Relaxed crystal structures

Na2Se (P63/mmc), relaxed in r2SCAN:
{"group": "P6_3/mmc", "cell": {"a": 4.831, "c": 6.717}, "sites": [["Na", "2a", 0, 0, 0], ["Na", "2c", "1/3", "2/3", 0.25], ["Se", "2d", "1/3", "2/3", 0.75]]}

Li2Te (P63/mmc), relaxed in r2SCAN:
{"group": "P6_3/mmc", "cell": {"a": 4.62, "c": 6.817}, "sites": [["Li", "2a", 0, 0, 0], ["Li", "2c", "1/3", "2/3", 0.25], ["Te", "2d", "1/3", "2/3", 0.75]]}
